Relaxed surfaces of CdZn15Si8O40 (P1)

Miller indices refer to the conventional cell with roughly a = 9.2 Å, b = 9.2 Å, c = 12.2 Å, alpha = 76.8°, beta = 103.2°, gamma = 66.9°. A slab's termination, or an adsorbate's site, needn't be the most stable one. Unless it was free, the lattice is the bulk crystal's, which may come from another functional.

A (021) slab (3 Cd, 120 O, 24 Si and 45 Zn atoms), relaxed in r2SCAN with the first 64 atoms held:
192
Lattice="9.2352 0 0 -0.1719 22.3496 0 0 0 25.5784" pbc="T T F"
O 7.889 2.289 11.446
O 3.237 3.426 11.512
O 3.246 7.756 11.477
O 7.889 9.01 11.504
O 7.8 13.433 11.528
O 3.174 14.741 11.465
O 3.177 19.038 11.501
O 7.82 20.125 11.508
Zn 2.206 1.782 11.629
Zn 6.829 3.909 11.609
Zn 6.842 7.373 11.614
Zn 2.197 9.363 11.584
Zn 6.755 15.073 11.621
Zn 6.735 18.524 11.622
Zn 2.13 20.671 11.627
Cd 2.249 12.807 11.657
O 3.141 0.068 12.001
O 7.735 5.641 11.976
O 3.291 10.953 11.955
O 7.648 16.804 11.99
O 8.987 0.051 12.255
O 4.386 5.61 12.322
O 8.957 11.24 12.335
O 4.347 16.866 12.35
Si 8.636 1.584 12.7
Si 4.042 7.141 12.75
Si 3.965 15.334 12.744
Si 8.559 20.867 12.747
Si 4.04 4.082 12.759
Si 8.662 9.689 12.759
Si 8.57 12.765 12.796
Si 3.972 18.394 12.763
O 5.485 3.374 12.947
O 5.481 7.866 12.944
O 5.384 14.562 12.936
O 0.845 2.288 12.974
O 0.875 8.985 12.966
O 5.409 19.117 12.954
O 0.787 20.203 12.99
O 0.745 13.497 13.074
O 0.486 5.665 13.246
O 5.093 0.059 13.308
O 8.268 5.648 13.325
O 3.702 10.987 13.35
O 0.395 16.835 13.264
O 8.178 16.828 13.341
O 3.644 0.033 13.362
O 5.13 11.159 13.358
Zn 1.176 3.945 13.943
O 7.7 1.622 14.011
Zn 5.763 1.778 14.001
Zn 1.175 7.363 13.995
Zn 5.831 9.441 14.007
Zn 5.7 12.947 13.956
Zn 1.084 15.141 14.009
Zn 1.1 18.548 13.96
Zn 5.69 20.724 13.99
O 3.152 4.015 14.116
O 3.147 7.226 14.104
O 7.784 9.588 14.117
O 7.652 12.789 14.133
O 3.063 15.247 14.095
O 3.068 18.459 14.108
O 7.664 20.807 14.103
O 5.903 3.625 7.207
O 1.498 13.556 7.2
O 1.442 2.307 7.315
O 6.045 7.879 7.284
O 1.467 8.873 7.289
O 5.948 14.497 7.294
O 5.907 18.941 7.258
O 1.381 20.076 7.293
Cd 5.193 1.732 7.476
O 5.988 22.191 7.574
Zn 0.55 3.842 7.749
Zn 5.186 9.424 7.726
Zn 0.522 15.001 7.744
Zn 5.09 20.509 7.688
O 1.309 5.597 7.803
Zn 0.573 7.363 7.788
O 5.898 11.202 7.756
Zn 5.112 12.949 7.783
O 1.24 16.788 7.785
Zn 0.491 18.55 7.756
O 2.591 0.046 8.037
O 2.504 11.206 7.952
O 7.13 16.76 8.036
O 7.289 5.667 8.097
Si 6.782 4.156 8.422
Si 2.201 9.685 8.444
Si 2.142 12.729 8.401
Si 2.197 1.56 8.506
Si 6.842 7.181 8.475
Si 6.751 15.241 8.452
Si 6.725 18.276 8.45
Si 2.115 20.857 8.472
O 8.179 3.314 8.624
O 8.208 14.549 8.74
O 8.162 19.014 8.731
O 8.278 7.905 8.775
O 3.665 9.036 8.801
O 3.587 20.208 8.799
O 3.631 2.244 8.86
O 3.594 13.365 8.857
O 6.375 22.279 9.025
O 3.276 5.622 9.102
O 7.81 11.214 9.123
O 3.21 16.819 9.073
O 7.782 22.332 9.09
O 1.863 5.609 9.195
O 6.396 11.163 9.167
O 1.791 16.793 9.168
Zn 8.6 1.761 9.705
Zn 4.021 7.358 9.723
O 1.195 12.744 9.734
Zn 3.948 15.085 9.708
Zn 4.021 3.892 9.755
O 5.963 4.086 9.849
Zn 8.624 9.526 9.756
O 1.334 9.663 9.849
Zn 8.516 12.945 9.769
Zn 3.928 18.544 9.754
Zn 8.54 20.619 9.753
O 1.3 1.57 9.885
O 5.962 7.22 9.864
O 5.898 15.201 9.859
O 5.872 18.34 9.859
O 1.247 20.788 9.867
O 0.412 3.544 15.683
O 0.45 7.878 15.737
O 5.096 8.95 15.748
O 4.991 13.476 15.712
O 0.35 18.96 15.708
O 4.981 20.205 15.735
O 5.078 2.272 15.773
O 0.36 14.614 15.751
Zn 8.533 20.566 15.841
Zn 3.994 3.883 15.887
Zn 3.981 7.368 15.883
Zn 8.633 9.509 15.881
Zn 8.559 12.971 15.87
Zn 3.924 15.098 15.86
Zn 3.916 18.581 15.881
Cd 8.626 1.652 15.982
O 4.868 5.631 16.336
O 0.264 11.254 16.315
O 4.814 16.837 16.307
O 0.339 22.169 16.399
O 6.084 11.241 16.504
O 6.236 0.075 16.609
O 1.587 5.68 16.586
O 1.504 16.809 16.57
Si 1.153 4.16 17.002
Si 1.175 7.196 17.045
Si 5.782 9.719 17.026
Si 5.723 12.761 17
Si 1.106 15.295 17.046
Si 1.098 18.328 17.026
Si 5.715 20.874 17.043
Si 5.724 1.563 17.111
O 2.584 3.376 17.191
O 2.63 7.916 17.233
O 7.268 9.067 17.247
O 7.185 13.464 17.207
O 2.568 14.581 17.218
O 2.539 19.081 17.211
O 7.176 20.161 17.209
O 7.122 2.327 17.459
O 5.235 5.666 17.721
O 0.599 11.235 17.712
O 5.178 16.811 17.695
O 6.696 5.702 17.831
O 6.636 16.81 17.811
O 0.511 22.114 17.83
Zn 2.897 1.695 17.937
Zn 7.651 7.364 17.926
Zn 3.042 9.6 17.939
O 2.053 11.24 17.854
Zn 2.992 12.907 17.925
Zn 7.601 15.151 17.913
Zn 7.583 18.474 17.924
Zn 7.631 4.04 17.977
Zn 2.993 20.722 18.019
O 1.915 22.309 18.107
O 4.691 1.515 18.315
O 0.218 4.034 18.284
O 0.221 7.273 18.315
O 4.848 9.633 18.311
O 4.798 12.836 18.292
O 0.168 15.209 18.328
O 0.154 18.416 18.302
O 4.807 20.718 18.338

A (20-1) slab (3 Cd, 120 O, 24 Si and 45 Zn atoms), relaxed in r2SCAN with the first 64 atoms held:
192
Lattice="9.2551 0 0 0.01 22.3503 0 0 0 25.5641" pbc="T T F"
O 5.775 9.639 11.449
O 5.907 20.822 11.436
O 5.926 1.673 11.541
O 1.279 3.977 11.517
O 1.257 7.19 11.495
O 5.904 12.805 11.516
O 1.277 15.211 11.512
O 1.282 18.422 11.489
Zn 7.89 1.759 11.644
Zn 3.249 3.883 11.642
Zn 3.229 7.346 11.608
Zn 7.848 13.068 11.643
Zn 3.252 15.081 11.62
Zn 3.251 18.533 11.614
Zn 7.872 20.649 11.58
Cd 7.943 9.625 11.686
O 0.762 0.058 12.209
O 8.568 0.019 12.281
O 3.927 5.622 12.309
O 5.377 5.618 12.27
O 0.811 11.455 12.345
O 3.945 16.808 12.302
O 5.395 16.788 12.26
O 8.623 11.486 12.515
O 8.181 3.401 12.646
O 8.135 7.697 12.627
O 3.491 8.974 12.635
O 8.157 14.682 12.638
O 8.174 19.012 12.586
O 3.572 20.181 12.6
O 3.562 2.253 12.66
O 3.578 13.489 12.674
Si 4.937 9.685 12.825
Si 0.383 18.362 12.839
Si 5.038 20.854 12.805
Si 5.023 1.58 12.883
Si 0.397 4.05 12.876
Si 0.369 7.11 12.856
Si 5.009 12.752 12.872
Si 0.383 15.303 12.866
O 4.751 0.031 13.331
O 4.662 11.22 13.311
O 0.121 16.837 13.339
O 0.161 5.58 13.373
O 1.281 0.043 13.564
O 5.875 5.612 13.637
O 5.895 16.792 13.626
O 1.38 11.293 13.656
Zn 2.196 20.679 13.919
Zn 2.206 1.732 13.991
Zn 6.839 3.919 13.988
Zn 6.783 7.337 13.986
Zn 2.159 9.509 13.958
Zn 2.248 13.016 14.034
Zn 6.817 15.084 14.013
Zn 6.846 18.491 13.955
O 5.849 20.133 13.999
O 5.78 2.294 14.128
O 1.139 3.338 14.127
O 1.101 7.892 14.079
O 5.758 8.992 14.05
O 5.806 13.427 14.117
O 1.129 14.589 14.118
O 1.122 19.081 14.089
O 8.826 9.638 7.216
O 8.645 20.647 7.189
O 8.9 1.57 7.323
O 4.216 3.998 7.331
O 4.243 7.206 7.307
O 8.82 12.823 7.321
O 4.207 15.125 7.324
O 4.168 18.357 7.304
Cd 1.437 20.729 7.433
O 2.527 0.207 7.548
Zn 1.45 1.779 7.652
Zn 6.025 3.931 7.696
Zn 6.05 7.27 7.687
Zn 1.366 9.502 7.656
Zn 1.374 12.862 7.688
Zn 6.013 15.078 7.715
Zn 5.974 18.424 7.708
O 3.945 0.209 7.82
O 6.984 5.595 7.767
O 2.311 11.188 7.752
O 6.933 16.76 7.807
O 8.438 5.567 7.896
O 3.765 11.217 7.858
O 8.39 16.769 7.927
O 1.804 7.802 8.319
O 1.735 18.85 8.343
O 6.478 2.252 8.391
O 1.803 3.442 8.409
O 6.447 8.977 8.357
O 6.415 13.381 8.409
O 1.792 14.554 8.39
O 6.344 20.124 8.405
Si 7.923 9.67 8.527
Si 7.825 20.805 8.538
Si 7.928 1.511 8.586
Si 3.285 4.103 8.616
Si 3.278 7.137 8.569
Si 7.894 12.713 8.608
Si 3.273 15.217 8.607
Si 3.231 18.257 8.59
O 7.529 22.343 9.032
O 2.942 5.626 9.105
O 7.583 11.176 9.1
O 2.975 16.735 9.14
O 4.154 0.095 9.245
O 4.129 11.186 9.248
O 8.783 5.576 9.29
O 8.745 16.765 9.318
Zn 0.457 7.292 9.7
Zn 5.037 9.468 9.667
Zn 5.042 12.884 9.748
Zn 0.433 15.059 9.741
Zn 0.395 18.507 9.727
Zn 4.984 20.675 9.707
Zn 5.102 1.78 9.76
Zn 0.418 3.85 9.76
O 8.703 8.931 9.761
O 8.589 20.125 9.826
O 8.64 2.211 9.892
O 3.996 3.378 9.905
O 3.95 7.877 9.867
O 8.603 13.45 9.893
O 3.966 14.484 9.9
O 3.911 19.06 9.854
O 7.697 7.237 15.73
O 3.075 9.676 15.706
O 7.721 18.355 15.722
O 2.931 20.895 15.677
O 3.081 1.602 15.759
O 7.704 4.097 15.755
Zn 0.385 7.388 15.836
Zn 5.02 9.52 15.805
O 3.123 12.846 15.784
O 7.707 15.197 15.769
Zn 0.399 18.569 15.834
Zn 5.014 1.881 15.879
Zn 0.393 3.905 15.853
Zn 5.061 13.029 15.891
Zn 0.39 15.069 15.862
Cd 5.087 20.704 15.991
O 2.539 5.645 16.421
O 7.181 11.227 16.394
O 1.125 5.653 16.474
O 5.768 11.251 16.453
O 1.101 16.815 16.489
O 2.508 16.774 16.486
O 7.253 0.262 16.556
O 5.235 18.603 16.574
O 5.84 0.269 16.681
O 5.347 3.536 16.812
O 5.374 7.879 16.787
O 0.75 9.048 16.775
O 5.364 14.719 16.829
O 0.789 2.313 16.889
O 0.795 13.456 16.859
O 0.768 20.097 16.998
Si 6.821 4.168 17.147
Si 6.832 7.209 17.129
Si 2.215 9.708 17.108
Si 6.764 18.29 17.062
Si 2.203 20.89 17.132
Si 2.226 1.573 17.167
Si 2.249 12.762 17.174
Si 6.871 15.27 17.188
O 1.825 0.053 17.602
O 6.487 5.694 17.586
O 1.878 11.231 17.57
O 6.736 16.802 17.705
O 3.055 5.653 17.829
Zn 3.843 7.403 17.801
Zn 8.483 9.477 17.816
O 7.697 11.216 17.8
Zn 8.507 12.945 17.823
Zn 3.779 18.499 17.795
Zn 8.437 20.679 17.834
O 7.82 0.144 17.929
Zn 8.518 1.923 17.945
Zn 3.809 3.894 17.875
Zn 3.83 15.052 17.896
O 2.973 16.774 17.926
O 7.205 19.375 18.148
O 3.187 20.185 18.183
O 3.04 2.302 18.329
O 7.558 3.415 18.34
O 7.592 7.967 18.304
O 2.962 8.928 18.277
O 7.553 14.408 18.336
O 3.016 13.488 18.367

A (11-1) slab (2 Cd, 80 O, 16 Si and 30 Zn atoms), relaxed in r2SCAN with the first 39 atoms held:
128
Lattice="10.1883 0 0 -0.0553 13.6104 0 0 0 27.082" pbc="T T F"
O 4.212 7.495 11.25
O 1.63 0.694 11.298
Si 5.103 0.71 11.315
O 6.724 0.65 11.338
Si 0.007 0.762 11.254
Si 2.591 7.53 11.264
O 2.434 3.523 12.58
O 7.515 3.509 12.581
O 4.972 10.301 12.588
O 9.897 10.638 12.563
O 9.568 0.915 12.743
O 7.052 7.693 12.72
O 4.475 0.863 12.801
Zn 7.708 1.548 12.797
Zn 2.632 1.56 12.773
O 2.049 7.69 12.775
Zn 5.179 8.332 12.759
Cd 0.037 8.525 12.774
O 5.833 11 13.524
O 0.648 11.246 13.491
O 3.27 4.183 13.565
O 8.349 4.184 13.558
Zn 7.683 6.799 14.331
Zn 5.189 0.006 14.38
Zn 0.079 0.126 14.363
O 1.944 0.729 14.382
O 7.044 0.67 14.402
Zn 2.647 6.799 14.368
O 9.561 7.32 14.429
O 4.518 7.438 14.355
O 2.408 4.846 14.53
O 7.484 4.838 14.528
O 4.99 11.653 14.509
O 10.059 11.789 14.573
O 4.199 0.915 15.831
O 9.286 0.972 15.837
O 1.632 7.683 15.826
Si 5.121 7.677 15.841
O 6.742 7.738 15.804
O 9.916 6.602 7.211
O 7.601 13.304 7.32
O 9.574 2.901 7.946
O 4.393 2.932 8.048
O 1.87 9.756 8.001
O 6.89 9.804 7.996
O 4.737 7.206 8.212
O 2.191 0.405 8.286
O 7.448 0.446 8.349
Zn 2.744 2.116 8.307
Zn 7.843 2.407 8.256
O 9.989 7.286 8.3
Zn 5.267 8.923 8.276
Zn 0.138 9.251 8.268
Si 0.003 3.219 9.396
O 6.681 3.307 9.429
O 1.621 3.36 9.415
Si 2.52 10.026 9.445
Si 7.532 10.046 9.433
O 4.141 10.119 9.418
O 9.17 10.192 9.425
Si 5.043 3.222 9.474
Zn 5.097 6.361 9.821
Zn 2.557 13.193 9.895
O 9.497 4.541 10.075
Zn 0.096 6.254 10.095
O 4.482 4.556 10.217
O 6.924 11.341 10.217
O 1.914 11.358 10.181
Zn 7.639 13.08 10.164
O 9.646 2.032 10.405
O 1.984 8.799 10.432
O 7.075 8.78 10.376
O 4.585 2.006 10.489
O 6.952 6.159 10.533
O 9.52 13.053 10.525
O 1.949 6.19 10.585
O 4.42 13.004 10.596
Zn 0.063 11.281 10.713
Zn 2.631 4.369 10.772
Zn 7.663 4.383 10.788
Zn 5.043 11.18 10.788
O 9.216 7.416 11.185
Si 7.597 7.484 11.203
Si 2.566 0.876 15.867
Si 7.676 0.866 15.896
Si -0.006 7.622 15.893
Zn 2.567 4.01 16.339
Zn 7.76 4.018 16.341
Zn -0.02 10.819 16.327
Zn 5.275 10.822 16.299
O 4.498 9.045 16.465
O 9.552 8.995 16.492
O 1.964 2.199 16.581
O 7.033 2.215 16.558
O 1.995 13.185 16.684
O 4.565 6.466 16.775
O 7.108 13.234 16.815
Zn 5.158 2.177 16.934
O 9.617 3.826 16.891
O 4.45 3.925 16.914
O 9.692 6.415 16.854
Zn 2.637 8.92 16.919
O 1.848 10.628 16.891
O 7.084 10.672 16.982
Zn 7.693 8.821 17.237
Zn 0.08 2.025 17.266
O 4.133 11.797 17.566
Si 2.513 11.928 17.614
O 6.751 5.074 17.654
Si 10.152 5.108 17.744
Si 5.136 5.206 17.681
O 9.322 11.915 17.704
O 1.602 5.022 17.765
Si 7.693 11.989 17.75
O 4.56 1.315 18.765
Zn 7.893 6.26 18.832
O 2.471 7.93 18.75
O 7.31 7.961 18.837
Zn 0.31 13.069 18.828
O 10.113 1.204 18.918
Zn 2.803 5.956 18.869
O 1.964 12.208 19.089
Cd 5.183 12.8 19.136
O 9.457 5.304 19.166
O 4.526 5.414 19.154
O 7.141 12.206 19.239
O 3.523 1.829 19.317
O 2.689 8.674 19.784

A (11-1) slab (2 Cd, 80 O, 16 Si and 30 Zn atoms), relaxed in r2SCAN with the first 39 atoms held:
128
Lattice="10.1883 0 0 -0.0553 13.6104 0 0 0 27.082" pbc="T T F"
O 4.212 7.495 11.25
O 1.63 0.694 11.298
Si 5.103 0.71 11.315
O 6.724 0.65 11.338
Si 0.007 0.762 11.254
Si 2.591 7.53 11.264
O 2.434 3.523 12.58
O 7.515 3.509 12.581
O 4.972 10.301 12.588
O 9.897 10.638 12.563
O 9.568 0.915 12.743
O 7.052 7.693 12.72
O 4.475 0.863 12.801
Zn 7.708 1.548 12.797
Zn 2.632 1.56 12.773
O 2.049 7.69 12.775
Zn 5.179 8.332 12.759
Cd 0.037 8.525 12.774
O 5.833 11 13.524
O 0.648 11.246 13.491
O 3.27 4.183 13.565
O 8.349 4.184 13.558
Zn 7.683 6.799 14.331
Zn 5.189 0.006 14.38
Zn 0.079 0.126 14.363
O 1.944 0.729 14.382
O 7.044 0.67 14.402
Zn 2.647 6.799 14.368
O 9.561 7.32 14.429
O 4.518 7.438 14.355
O 2.408 4.846 14.53
O 7.484 4.838 14.528
O 4.99 11.653 14.509
O 10.059 11.789 14.573
O 4.199 0.915 15.831
O 9.286 0.972 15.837
O 1.632 7.683 15.826
Si 5.121 7.677 15.841
O 6.742 7.738 15.804
O 9.995 6.601 7.21
O 7.567 13.312 7.318
O 9.573 2.908 7.948
O 4.395 2.936 8.048
O 1.872 9.758 8.003
O 6.896 9.805 7.996
O 4.729 7.214 8.217
O 2.187 0.409 8.288
Zn 2.746 2.118 8.303
Zn 7.847 2.401 8.26
O 9.979 7.287 8.305
Zn 5.27 8.928 8.271
Zn 0.144 9.246 8.27
O 7.425 0.451 8.356
Si 0.005 3.22 9.398
O 6.683 3.306 9.432
O 1.622 3.358 9.417
Si 2.522 10.026 9.447
Si 7.536 10.045 9.434
O 4.143 10.119 9.42
O 9.173 10.187 9.427
Si 5.045 3.222 9.475
Zn 5.096 6.361 9.819
Zn 2.558 13.194 9.894
O 9.501 4.541 10.081
Zn 0.095 6.258 10.092
O 4.484 4.556 10.218
O 6.928 11.341 10.218
O 1.916 11.358 10.182
Zn 7.638 13.082 10.16
O 9.646 2.031 10.404
O 1.984 8.801 10.434
O 7.076 8.781 10.377
O 4.585 2.006 10.489
O 6.952 6.159 10.533
O 9.519 13.053 10.526
O 1.947 6.191 10.585
O 4.421 13.004 10.597
Zn 0.064 11.282 10.71
Zn 2.631 4.371 10.77
Zn 7.664 4.385 10.786
Zn 5.047 11.181 10.786
O 9.216 7.414 11.188
Si 7.597 7.484 11.203
Si 2.565 0.875 15.87
Si 7.677 0.867 15.896
Si -0.006 7.622 15.893
Zn 2.564 4.004 16.342
Zn 7.765 4.02 16.344
Zn -0.009 10.814 16.324
Zn 5.268 10.824 16.306
O 4.496 9.044 16.466
O 9.553 8.996 16.49
O 1.957 2.193 16.592
O 7.036 2.219 16.55
O 1.996 13.181 16.682
O 4.564 6.465 16.773
O 7.106 13.236 16.818
Zn 5.164 2.178 16.93
O 9.623 3.829 16.89
O 4.449 3.924 16.91
O 9.692 6.416 16.855
Zn 2.636 8.914 16.928
O 1.854 10.626 16.902
O 7.084 10.673 16.97
Zn 7.693 8.825 17.236
Zn 0.065 2.021 17.275
O 4.132 11.801 17.582
Si 2.511 11.933 17.623
O 6.752 5.074 17.651
Si 10.155 5.111 17.745
Si 5.136 5.204 17.678
O 9.329 11.913 17.684
Si 7.703 11.986 17.74
O 1.605 5.025 17.765
O 2.442 7.926 18.749
O 4.668 1.336 18.785
Zn 7.894 6.259 18.834
O 7.309 7.959 18.831
Zn 0.3 13.076 18.832
O 9.969 1.171 18.894
Zn 2.807 5.964 18.867
O 1.951 12.223 19.093
Cd 5.215 12.805 19.13
O 9.458 5.302 19.166
O 4.527 5.412 19.151
O 7.163 12.187 19.236
O 3.658 1.862 19.381
O 2.651 8.672 19.788

A (111) slab (2 Cd, 80 O, 16 Si and 30 Zn atoms), relaxed in r2SCAN with the first 37 atoms held:
128
Lattice="10.1883 0 0 -0.0914 13.5484 0 0 0 26.892" pbc="T T F"
O 9.103 10.502 11.141
O 9.957 7.661 12.35
O 2.342 0.903 12.372
O 7.424 0.898 12.36
Zn 7.611 2.868 12.546
O 4.372 3.532 12.507
O 9.466 3.532 12.531
O 1.789 10.215 12.546
Zn 2.52 2.868 12.566
Zn 10.102 9.614 12.587
Zn 4.981 9.747 12.63
O 6.862 10.257 12.56
O 4.694 7.803 12.656
O 3.179 0.216 13.339
O 8.258 0.223 13.337
O 0.629 7.032 13.336
O 5.633 7.151 13.553
O 6.888 3.755 14.116
Zn 0.002 4.394 14.102
Zn 5.046 4.401 14.101
Zn 2.423 11.134 14.137
O 1.865 3.757 14.169
O 9.417 10.507 14.173
O 4.312 10.611 14.21
Zn 7.553 11.137 14.15
O 9.975 6.343 14.295
O 2.225 13.097 14.301
O 7.302 13.096 14.293
O 4.855 6.332 14.445
O 9.134 3.604 15.529
O 4.12 3.555 15.615
Si 7.524 3.598 15.599
O 1.465 10.233 15.609
O 6.559 10.285 15.636
Si 2.499 3.554 15.653
Si 10.033 10.275 15.657
Si 4.936 10.35 15.685
O 9.98 11.611 7.169
O 1.74 8.307 7.67
O 9.412 1.349 7.828
O 4.29 1.362 7.811
O 6.937 8.251 7.789
O 7.285 3.933 8.047
Zn 0.042 8.852 8.003
Zn 5.283 9.077 7.98
O 4.698 10.778 8.002
Zn 2.684 2.224 8.089
Zn 7.794 2.214 8.074
O 2.026 3.894 8.072
O 9.842 10.812 8.165
O 4.049 7.946 9.004
Si 2.434 8.016 9.09
O 1.546 1.037 9.233
O 6.639 1.026 9.156
Si 5.011 1.117 9.218
Si 7.536 7.939 9.237
Si 10.112 1.176 9.259
O 9.174 7.936 9.251
Zn 2.46 4.815 9.628
Zn 7.623 4.79 9.657
Zn 4.99 11.561 9.653
O 1.861 6.677 9.849
O 7.019 6.593 9.959
Zn -0.077 11.722 10.039
O 4.35 13.349 10.003
O 1.917 9.213 10.122
O 9.378 13.446 10.065
O 4.521 2.32 10.227
O 9.624 2.443 10.184
O 4.322 4.91 10.249
O 6.973 9.131 10.242
O 9.483 5.038 10.344
O 6.862 11.749 10.357
O 1.791 11.796 10.432
Zn 0.025 6.807 10.532
Zn 7.571 0.028 10.553
Zn 2.603 0.058 10.566
Cd 4.991 6.898 10.676
Si 5.004 3.655 11.01
Si 10.119 3.723 11.052
O 6.622 3.774 11.106
Si 2.429 10.436 11.057
Si 7.475 10.433 11.068
O 4.041 10.531 11.132
O 1.545 3.829 11.16
Zn 7.693 0.432 16.041
Zn 2.447 0.392 16.093
Zn 10.081 7.108 16.125
Zn 5.009 7.146 16.219
O 1.923 2.206 16.347
O 6.964 2.217 16.276
O 9.394 8.939 16.338
O 4.354 8.964 16.285
O 6.958 4.806 16.54
O 1.937 4.778 16.575
O 9.485 11.497 16.565
O 4.404 11.56 16.627
O 4.33 0.568 16.691
Zn 5.092 2.303 16.722
O 1.745 7.339 16.749
O 9.485 0.498 16.775
Zn 2.498 9.066 16.788
Zn 7.513 9.085 16.818
O 6.84 7.329 16.856
Cd 10.107 2.535 17.281
O 6.549 12.999 17.424
Si 2.346 6.039 17.545
Si 7.516 5.998 17.542
O 9.131 6.15 17.535
Si 9.965 12.735 17.534
Si 4.93 12.872 17.48
O 3.978 6.179 17.6
O 1.419 12.836 17.558
O 4.812 3.255 18.538
O 6.698 10.159 18.484
O 2.89 10.006 18.586
Zn 5.163 5.202 18.704
Zn 2.697 11.984 18.655
Zn 7.545 11.963 18.674
Zn 0.024 5.07 18.877
O 6.892 5.723 18.995
O 1.698 5.85 18.985
O 9.304 12.42 18.967
O 4.381 12.674 18.971
O 9.511 3.427 19.054
O 3.862 9.479 19.306
O 5.82 9.614 19.297
O 4.894 2.495 19.589

A (111) slab (2 Cd, 80 O, 16 Si and 30 Zn atoms), relaxed in r2SCAN with the first 37 atoms held:
128
Lattice="10.1883 0 0 -0.0914 13.5484 0 0 0 26.892" pbc="T T F"
O 9.103 10.502 11.141
O 9.957 7.661 12.35
O 2.342 0.903 12.372
O 7.424 0.898 12.36
Zn 7.611 2.868 12.546
O 4.372 3.532 12.507
O 9.466 3.532 12.531
O 1.789 10.215 12.546
Zn 2.52 2.868 12.566
Zn 10.102 9.614 12.587
Zn 4.981 9.747 12.63
O 6.862 10.257 12.56
O 4.694 7.803 12.656
O 3.179 0.216 13.339
O 8.258 0.223 13.337
O 0.629 7.032 13.336
O 5.633 7.151 13.553
O 6.888 3.755 14.116
Zn 0.002 4.394 14.102
Zn 5.046 4.401 14.101
Zn 2.423 11.134 14.137
O 1.865 3.757 14.169
O 9.417 10.507 14.173
O 4.312 10.611 14.21
Zn 7.553 11.137 14.15
O 9.975 6.343 14.295
O 2.225 13.097 14.301
O 7.302 13.096 14.293
O 4.855 6.332 14.445
O 9.134 3.604 15.529
O 4.12 3.555 15.615
Si 7.524 3.598 15.599
O 1.465 10.233 15.609
O 6.559 10.285 15.636
Si 2.499 3.554 15.653
Si 10.033 10.275 15.657
Si 4.936 10.35 15.685
O 9.887 11.59 7.157
O 1.736 8.298 7.672
O 4.295 1.366 7.811
O 9.421 1.353 7.824
O 6.935 8.244 7.79
Zn 0.041 8.853 8.004
Zn 5.28 9.069 7.975
O 4.705 10.774 8.003
Zn 2.686 2.222 8.086
Zn 7.799 2.21 8.068
O 2.02 3.89 8.078
O 7.263 3.922 8.056
O 9.811 10.8 8.171
O 4.046 7.946 9.005
Si 2.431 8.014 9.093
O 1.549 1.038 9.235
O 6.641 1.026 9.157
Si 5.014 1.118 9.218
Si 7.536 7.938 9.239
Si 10.114 1.177 9.257
O 9.173 7.932 9.252
Zn 2.458 4.816 9.628
Zn 7.617 4.789 9.656
Zn 4.993 11.562 9.65
O 1.862 6.676 9.857
O 7.018 6.592 9.961
Zn -0.08 11.717 10.027
O 4.349 13.348 9.997
O 1.914 9.215 10.121
O 9.38 13.444 10.06
O 4.524 2.317 10.231
O 9.624 2.439 10.187
O 4.321 4.907 10.248
O 6.974 9.132 10.241
O 9.481 5.034 10.342
O 1.787 11.796 10.431
O 6.862 11.751 10.359
Zn 0.023 6.803 10.531
Zn 7.575 0.028 10.551
Zn 2.603 0.055 10.564
Cd 4.987 6.896 10.674
Si 5.004 3.654 11.01
Si 10.119 3.721 11.051
O 6.622 3.774 11.109
Si 2.427 10.436 11.056
Si 7.475 10.433 11.068
O 4.04 10.532 11.132
O 1.544 3.827 11.161
Zn 7.693 0.433 16.044
Zn 2.447 0.391 16.096
Zn 10.082 7.108 16.128
Zn 5.01 7.146 16.222
O 1.923 2.205 16.345
O 6.962 2.217 16.276
O 9.394 8.939 16.338
O 4.354 8.963 16.284
O 6.958 4.807 16.538
O 1.935 4.777 16.575
O 9.486 11.496 16.565
O 4.404 11.56 16.626
O 4.332 0.568 16.687
Zn 5.09 2.306 16.726
O 1.748 7.338 16.746
O 9.486 0.498 16.773
Zn 2.498 9.067 16.79
Zn 7.514 9.087 16.821
O 6.842 7.33 16.854
Cd 10.108 2.535 17.281
O 6.549 12.999 17.424
Si 2.347 6.038 17.544
Si 7.517 5.998 17.542
O 9.131 6.15 17.535
Si 9.965 12.735 17.533
Si 4.93 12.872 17.478
O 3.98 6.175 17.598
O 1.419 12.836 17.558
O 4.788 3.256 18.534
O 6.7 10.159 18.485
O 2.888 10.007 18.586
Zn 5.165 5.194 18.701
Zn 2.697 11.984 18.656
Zn 7.545 11.963 18.677
Zn 0.027 5.07 18.878
O 6.89 5.723 18.993
O 1.699 5.853 18.984
O 9.303 12.422 18.967
O 4.381 12.677 18.969
O 9.512 3.427 19.052
O 3.86 9.479 19.306
O 5.821 9.613 19.297
O 4.893 2.496 19.587
